Relaxed surfaces of HfZn (Cmcm)

Miller indices refer to the conventional cell with roughly a = 3.2 Å, b = 10.6 Å, c = 4.2 Å. A slab's termination, or an adsorbate's site, needn't be the most stable one. Unless it was free, the lattice is the bulk crystal's, which may come from another functional.

A (111) slab (12 Hf and 12 Zn atoms), relaxed in r2SCAN:
24
Lattice="5.2637 0 0 1.031 5.5079 0 0 0 28.4013" pbc="T T F"
Zn 5.284 1.131 7.65
Hf 2.733 2.155 7.859
Hf 5.442 3.918 8.299
Zn 2.798 4.943 8.355
Zn 3.531 0.58 9.905
Hf 0.921 1.578 10.28
Hf 3.505 3.356 10.639
Zn 0.866 4.387 10.887
Zn 2.283 5.432 12.629
Hf 3.884 0.967 12.694
Hf 1.268 2.724 13.137
Zn 3.907 3.713 13.504
Zn 5.698 4.905 14.898
Hf 2.043 0.387 15.265
Hf 4.69 2.144 15.707
Zn 2.058 3.186 15.772
Zn 3.475 4.232 17.514
Hf 6.1 5.262 17.762
Hf 2.389 1.533 18.121
Zn 5.043 2.53 18.496
Zn 1.544 3.675 20.047
Hf 4.163 4.701 20.103
Hf 0.577 0.956 20.543
Zn 3.29 1.979 20.752

A (130) slab (12 Hf and 12 Zn atoms), relaxed in r2SCAN:
24
Lattice="4.1052 0 0 0 7.2875 0 0 0 28.0972" pbc="T T F"
Zn 1.026 2.558 7.599
Hf 1.026 5.647 8.138
Hf 3.079 0.821 8.154
Zn 3.079 3.721 8.434
Zn 1.026 0.557 9.976
Hf 1.026 3.536 10.381
Hf 3.079 5.943 10.362
Zn 3.079 1.661 10.906
Zn 1.026 5.635 12.319
Hf 1.026 1.293 12.854
Hf 3.079 3.745 12.88
Zn 3.079 6.698 13.321
Zn 1.026 3.409 14.777
Hf 3.079 1.526 15.243
Hf 1.026 6.361 15.217
Zn 3.079 4.472 15.778
Zn 1.026 1.158 17.192
Hf 1.026 4.164 17.735
Hf 3.079 6.571 17.716
Zn 3.079 2.262 18.121
Zn 1.026 6.386 19.663
Hf 1.026 1.999 19.943
Hf 3.079 4.459 19.959
Zn 3.079 0.261 20.498

A (041) slab (14 Hf and 14 Zn atoms), relaxed in r2SCAN:
28
Lattice="3.2945 0 0 -1.6473 9.8029 0 0 0 28.8697" pbc="T T F"
Hf 0 2.152 7.548
Zn 1.647 7.064 7.612
Zn 1.647 4.501 7.705
Hf 0 9.406 7.982
Hf 0 5.779 9.687
Zn 0 0.727 9.954
Zn 1.647 8.034 10.033
Hf 1.647 3.015 10.103
Hf 0 9.169 12.018
Zn 0 4.181 12.105
Zn 0 1.666 12.247
Hf 1.647 6.455 12.39
Hf 1.647 2.824 14.208
Zn 0 7.622 14.394
Zn 0 5.107 14.476
Hf 0 0.102 14.662
Hf 1.647 6.274 16.48
Zn 1.647 1.26 16.623
Zn 0 8.548 16.764
Hf 0 3.56 16.851
Zn 1.647 4.695 18.837
Hf 1.647 9.714 18.767
Zn 1.647 2.199 18.916
Hf 0 6.95 19.182
Hf 0 3.323 20.888
Zn 1.647 8.228 21.164
Hf 1.647 0.774 21.321
Zn 1.647 5.666 21.257

A (001) slab (8 Hf and 8 Zn atoms), relaxed in r2SCAN:
16
Lattice="3.2945 0 0 -1.6473 5.3559 0 0 0 29.3682" pbc="T T F"
Zn 0 4.726 7.39
Hf 0 1.802 7.636
Hf 1.647 3.616 9.477
Zn 1.647 0.731 9.589
Hf 0 1.776 11.604
Zn 0 4.614 11.601
Zn 1.647 0.732 13.652
Hf 1.647 3.594 13.657
Hf 0 1.762 15.712
Zn 0 4.624 15.716
Zn 1.647 0.742 17.767
Hf 1.647 3.58 17.765
Zn 0 4.625 19.779
Hf 0 1.74 19.891
Hf 1.647 3.554 21.733
Zn 1.647 0.629 21.978

A (010) slab (6 Hf and 6 Zn atoms), relaxed in r2SCAN:
12
Lattice="3.2945 0 0 0 4.1052 0 0 0 29.607" pbc="T T F"
Zn 0 1.026 7.507
Hf 1.647 3.079 8.544
Hf 0 1.026 10.293
Zn 1.647 3.079 11.399
Zn 1.647 1.026 12.844
Hf 0 3.079 13.889
Hf 1.647 1.026 15.718
Zn 0 3.079 16.763
Zn 0 1.026 18.208
Hf 1.647 3.079 19.314
Hf 0 1.026 21.063
Zn 1.647 3.079 22.1

A (031) slab (16 Hf and 16 Zn atoms), relaxed in r2SCAN:
32
Lattice="3.2945 0 0 0 16.3223 0 0 0 25.5316" pbc="T T F"
Zn 0 1.407 7.505
Hf 0 6.336 8.083
Hf 1.647 3.746 8.245
Zn 1.647 8.711 8.462
Zn 1.647 11.36 8.702
Hf 1.647 0.077 9.406
Hf 0 13.728 9.356
Zn 0 2.231 10.14
Zn 0 4.694 10.329
Hf 0 9.777 10.537
Hf 1.647 6.97 10.698
Zn 1.647 12.01 11.195
Zn 1.647 14.512 11.506
Hf 0 0.36 12.216
Hf 1.647 3.112 12.246
Zn 0 5.366 12.717
Zn 0 7.858 12.815
Hf 1.647 10.112 13.285
Hf 0 12.864 13.316
Zn 1.647 15.035 14.026
Zn 1.647 1.215 14.337
Hf 1.647 6.255 14.834
Hf 0 3.447 14.995
Zn 0 8.531 15.202
Zn 0 10.994 15.392
Hf 1.647 13.148 16.126
Hf 0 15.819 16.175
Zn 1.647 1.865 16.83
Zn 1.647 4.514 17.069
Hf 1.647 9.479 17.287
Hf 0 6.889 17.449
Zn 0 11.818 18.026

A (061) slab (14 Hf and 14 Zn atoms), relaxed in r2SCAN:
28
Lattice="3.2945 0 0 -1.6473 13.4298 0 0 0 25.9393" pbc="T T F"
Zn 0 0.784 7.566
Hf 0 11.925 7.688
Zn 0 7.134 8.554
Hf 1.647 9.519 8.584
Zn 0 4.603 9.007
Hf 1.647 2.295 9.297
Hf 1.647 13.162 10.138
Zn 0 10.902 10.362
Hf 1.647 6.15 10.758
Zn 0 8.456 10.821
Hf 0 3.538 11.651
Zn 1.647 1.217 11.927
Zn 0 12.214 12.497
Hf 1.647 9.93 12.604
Hf 0 7.264 13.336
Zn 1.647 4.98 13.442
Zn 1.647 2.548 14.012
Hf 0 0.226 14.289
Zn 1.647 8.738 15.118
Hf 0 11.044 15.182
Zn 1.647 6.293 15.577
Hf 0 4.032 15.802
Hf 1.647 1.469 16.643
Zn 1.647 12.591 16.933
Hf 0 7.675 17.355
Zn 1.647 10.06 17.385
Hf 1.647 5.269 18.251
Zn 0 2.981 18.374

A (150) slab (14 Hf and 14 Zn atoms), relaxed in r2SCAN:
28
Lattice="4.1052 0 0 0 9.8246 0 0 0 26.4132" pbc="T T F"
Zn 3.079 2.855 7.562
Hf 1.026 4.83 7.674
Zn 1.026 8.975 8.19
Hf 3.079 7.155 8.269
Zn 3.079 0.172 9.216
Hf 1.026 2.161 9.292
Hf 3.079 4.505 9.881
Zn 1.026 6.46 9.991
Zn 3.079 7.272 11.149
Hf 1.026 9.218 11.057
Hf 3.079 1.78 11.687
Zn 1.026 3.734 11.722
Zn 3.079 4.526 12.944
Hf 1.026 6.478 12.935
Zn 1.026 0.998 13.469
Hf 3.079 8.87 13.478
Zn 3.079 1.79 14.691
Hf 1.026 3.743 14.726
Zn 1.026 8.077 15.264
Hf 3.079 6.13 15.356
Zn 3.079 8.889 16.422
Hf 1.026 1.019 16.532
Hf 3.079 3.363 17.121
Zn 1.026 5.352 17.197
Hf 1.026 8.194 18.145
Zn 3.079 6.373 18.223
Hf 3.079 0.694 18.739
Zn 1.026 2.669 18.852

A (031) slab (32 Hf and 32 Zn atoms), relaxed in r2SCAN:
64
Lattice="3.2945 0 0 0 32.6446 0 0 0 25.811" pbc="T T F"
Hf 0 3.34 7.467
Hf 1.647 0.831 7.717
Zn 1.647 5.647 7.944
Zn 1.647 8.209 8.215
Zn 1.647 22.024 8.206
Zn 1.647 24.648 8.304
Hf 0 10.494 8.868
Hf 1.647 13.095 8.883
Hf 1.647 29.545 8.928
Hf 0 26.918 8.98
Zn 0 31.761 9.318
Zn 0 15.418 9.392
Zn 0 17.964 9.647
Zn 0 1.622 9.748
Hf 1.647 3.852 10.119
Hf 0 6.656 10.068
Hf 0 22.998 10.189
Hf 1.647 20.237 10.378
Zn 1.647 8.852 10.741
Zn 1.647 25.213 10.824
Zn 1.647 11.33 10.996
Zn 1.647 27.695 11.105
Hf 1.647 0.004 11.537
Hf 0 13.585 11.507
Hf 1.647 16.407 11.518
Hf 0 29.91 11.575
Zn 0 2.265 12.115
Zn 0 18.602 12.174
Zn 0 4.763 12.257
Zn 0 21.112 12.419
Hf 1.647 6.985 12.856
Hf 0 9.711 12.87
Hf 1.647 23.351 12.941
Hf 0 26.077 12.955
Zn 1.647 11.95 13.392
Zn 1.647 14.46 13.637
Zn 1.647 28.299 13.554
Zn 1.647 30.797 13.696
Hf 1.647 3.152 14.236
Hf 0 0.414 14.274
Hf 0 16.655 14.293
Hf 1.647 19.477 14.304
Zn 0 5.367 14.706
Zn 0 21.732 14.815
Zn 0 7.849 14.986
Zn 0 24.21 15.07
Hf 0 12.825 15.433
Hf 1.647 10.064 15.622
Hf 1.647 26.406 15.743
Hf 0 29.21 15.692
Zn 1.647 31.441 16.063
Zn 1.647 15.098 16.164
Zn 1.647 17.645 16.419
Zn 1.647 1.301 16.493
Hf 1.647 6.144 16.831
Hf 0 3.517 16.883
Hf 0 19.967 16.928
Hf 1.647 22.568 16.943
Zn 0 8.414 17.507
Zn 0 11.038 17.605
Zn 0 24.853 17.596
Zn 0 27.416 17.867
Hf 0 32.231 18.094
Hf 1.647 29.722 18.344

A (151) slab (14 Hf and 14 Zn atoms), relaxed in r2SCAN with the first 10 atoms held:
28
Lattice="5.2637 0 0 -0.1086 8.3635 0 0 0 26.2189" pbc="T T F"
Hf 2.293 5.755 11.344
Hf 2.862 2.609 11.584
Zn 4.925 6.416 12.137
Zn 3.324 8.338 12.436
Hf 0.231 3.781 12.99
Hf 0.8 0.635 13.229
Zn 2.862 4.442 13.783
Zn 1.262 6.364 14.082
Hf 3.432 1.808 14.635
Hf 3.893 7.025 14.874
Zn 4.569 7.554 7.19
Hf 1.234 1.228 8.248
Hf 1.719 6.593 8.474
Zn 3.84 2.032 8.832
Zn 2.035 3.815 9.151
Hf 4.759 4.691 9.825
Hf 4.349 7.788 9.776
Zn 1.82 0.048 10.579
Zn 0.253 2.066 10.762
Zn 0.778 2.351 15.457
Zn 4.475 4.369 15.64
Hf 1.837 4.992 16.443
Hf 1.427 8.089 16.394
Zn 4.26 0.602 17.068
Zn 2.454 2.384 17.387
Hf 4.467 6.187 17.745
Hf 5.061 3.189 17.97
Zn 1.617 5.226 19.028

A (152) slab (16 Hf and 16 Zn atoms), relaxed in r2SCAN:
32
Lattice="6.9464 0 0 0.8636 7.7151 0 0 0 24.9409" pbc="T T F"
Zn 1.312 7.356 7.41
Hf 1.744 2.222 7.836
Zn 5.758 6.798 7.869
Hf 3.94 4.48 8.19
Zn 6.286 3.017 8.923
Hf 1.078 5.037 8.9
Zn 4.114 1.871 9.216
Hf 3.327 7.282 9.222
Hf 6.505 0.355 10.062
Zn 5.591 5.705 10.237
Hf 1.728 2.553 10.816
Zn 3.247 4.987 10.798
Zn 4.088 0.704 11.468
Hf 5.493 3.164 11.621
Zn 2.579 7.626 11.911
Hf 0.798 5.459 11.972
Zn 3.136 3.915 13.03
Hf 4.918 6.082 12.969
Hf 6.306 0.662 13.32
Zn 0.764 3.122 13.473
Hf 3.125 1.273 14.125
Zn 2.468 6.554 14.143
Zn 7.072 5.836 14.704
Hf 5.294 3.47 14.879
Zn 0.738 1.955 15.725
Hf 2.389 4.259 15.718
Zn 5.512 0.809 16.018
Hf 4.638 6.504 16.041
Hf 1.776 7.061 16.751
Hf 3.108 1.604 17.105
Zn 6.905 4.743 17.072
Zn 4.404 4.184 17.531

A (021) slab (10 Hf and 10 Zn atoms), relaxed in r2SCAN with the first 8 atoms held:
20
Lattice="3.2945 0 0 -1.6473 6.7482 0 0 0 30.2898" pbc="T T F"
Hf 0 3.272 12.5
Hf 1.647 5.974 13.015
Zn 1.647 1.293 14.016
Zn 1.647 3.701 14.757
Hf 0 5.769 15.758
Hf 0 1.723 16.273
Zn 1.647 3.791 17.275
Zn 1.647 6.199 18.015
Zn 0 2.925 7.585
Zn 0 5.456 8.168
Hf 0 0.757 9.339
Hf 1.647 3.481 9.747
Zn 0 5.54 10.763
Zn 1.647 1.203 11.526
Hf 1.647 1.522 19.064
Hf 0 4.191 19.568
Zn 1.647 6.281 20.461
Zn 0 1.876 21.44
Hf 1.647 4.001 22.24
Hf 0 6.545 22.614

A (023) slab (16 Hf and 16 Zn atoms), relaxed in r2SCAN:
32
Lattice="3.2945 0 0 -1.6473 16.5839 0 0 0 25.3968" pbc="T T F"
Hf 0 7.868 7.849
Zn 0 14.427 7.928
Zn 0 4.985 8.135
Hf 0 11.761 8.809
Hf 1.647 2.801 9.013
Zn 1.647 9.54 9.138
Zn 0 16.566 9.441
Hf 1.647 6.557 9.907
Hf 1.647 14.123 10.105
Zn 0 4.27 10.658
Zn 1.647 11.311 10.936
Hf 0 1.456 11.247
Hf 0 8.916 11.394
Zn 0 15.612 11.873
Zn 0 6.224 12.2
Hf 0 12.847 12.562
Hf 1.647 3.737 12.835
Zn 1.647 10.36 13.197
Zn 1.647 0.972 13.524
Hf 1.647 7.668 14.003
Hf 1.647 15.128 14.15
Zn 0 5.273 14.46
Zn 1.647 12.314 14.739
Hf 0 2.461 15.292
Hf 0 10.027 15.49
Zn 1.647 0.018 15.956
Zn 0 7.044 16.258
Hf 0 13.783 16.384
Hf 1.647 4.823 16.588
Zn 1.647 11.599 17.262
Zn 1.647 2.157 17.468
Hf 1.647 8.716 17.548

A (043) slab (18 Hf and 18 Zn atoms), relaxed in r2SCAN:
36
Lattice="3.2945 0 0 -1.6473 18.0439 0 0 0 24.9722" pbc="T T F"
Zn 0 15.201 7.464
Zn 0 1.543 7.643
Hf 0 6.795 7.869
Hf 0 10.864 7.975
Zn 0 4.002 8.645
Zn 1.647 8.715 8.737
Hf 1.647 13.29 8.787
Hf 1.647 17.117 8.981
Hf 1.647 1.737 9.827
Hf 1.647 5.846 10.106
Zn 1.647 10.75 10.175
Zn 0 15.045 10.194
Hf 0 8.452 11.09
Zn 0 3.611 11.198
Zn 0 17.268 11.229
Hf 0 12.544 11.479
Zn 0 5.919 12.391
Hf 1.647 15.095 12.446
Hf 0 1.081 12.526
Zn 1.647 10.257 12.581
Hf 1.647 3.632 13.493
Zn 0 16.952 13.743
Zn 1.647 12.565 13.775
Hf 1.647 7.724 13.882
Zn 1.647 1.131 14.779
Zn 0 5.426 14.797
Hf 0 10.33 14.866
Hf 0 14.439 15.145
Hf 1.647 17.103 15.991
Hf 0 2.886 16.185
Zn 0 7.461 16.235
Zn 1.647 12.174 16.327
Hf 1.647 5.312 16.998
Hf 1.647 9.381 17.103
Zn 1.647 14.633 17.329
Zn 1.647 0.975 17.508

A (120) slab (16 Hf and 16 Zn atoms), relaxed in r2SCAN:
32
Lattice="4.1052 0 0 0 12.5762 0 0 0 25.7809" pbc="T T F"
Hf 1.026 4.735 7.744
Zn 1.026 1.742 7.762
Zn 3.079 3.034 8.325
Hf 3.079 0.153 8.626
Zn 1.026 7.271 9.072
Hf 1.026 10.371 9.1
Zn 3.079 8.529 9.772
Hf 3.079 5.519 9.852
Hf 1.026 3.208 10.311
Zn 1.026 0.258 10.471
Zn 3.079 1.486 11.199
Hf 3.079 11.073 11.238
Hf 1.026 8.68 11.667
Zn 1.026 5.659 11.813
Zn 3.079 6.914 12.53
Hf 3.079 3.935 12.628
Hf 1.026 1.49 13.153
Zn 1.026 11.087 13.251
Zn 3.079 12.342 13.968
Hf 3.079 9.321 14.114
Hf 1.026 6.928 14.542
Zn 1.026 3.939 14.582
Zn 3.079 5.167 15.31
Hf 3.079 2.217 15.47
Hf 1.026 12.482 15.929
Zn 1.026 9.472 16.009
Hf 3.079 7.63 16.681
Zn 3.079 10.73 16.708
Hf 1.026 5.272 17.155
Zn 1.026 2.391 17.455
Hf 3.079 0.69 18.037
Zn 3.079 3.683 18.019

A (110) slab (10 Hf and 10 Zn atoms), relaxed in r2SCAN:
20
Lattice="4.1052 0 0 0 5.6035 0 0 0 29.7087" pbc="T T F"
Hf 1.026 2.607 7.787
Zn 1.026 5.341 8.444
Zn 3.079 1.103 8.799
Hf 3.079 3.853 9.644
Hf 1.026 1.687 10.643
Zn 1.026 4.41 11.555
Zn 3.079 0.217 11.883
Hf 3.079 2.947 12.745
Hf 1.026 0.705 13.811
Zn 1.026 3.466 14.596
Zn 3.079 4.835 15.112
Hf 3.079 1.993 15.898
Hf 1.026 5.355 16.964
Zn 1.026 2.481 17.825
Zn 3.079 3.892 18.153
Hf 3.079 1.011 19.065
Hf 1.026 4.449 20.065
Zn 1.026 1.595 20.91
Zn 3.079 2.96 21.265
Hf 3.079 0.091 21.922
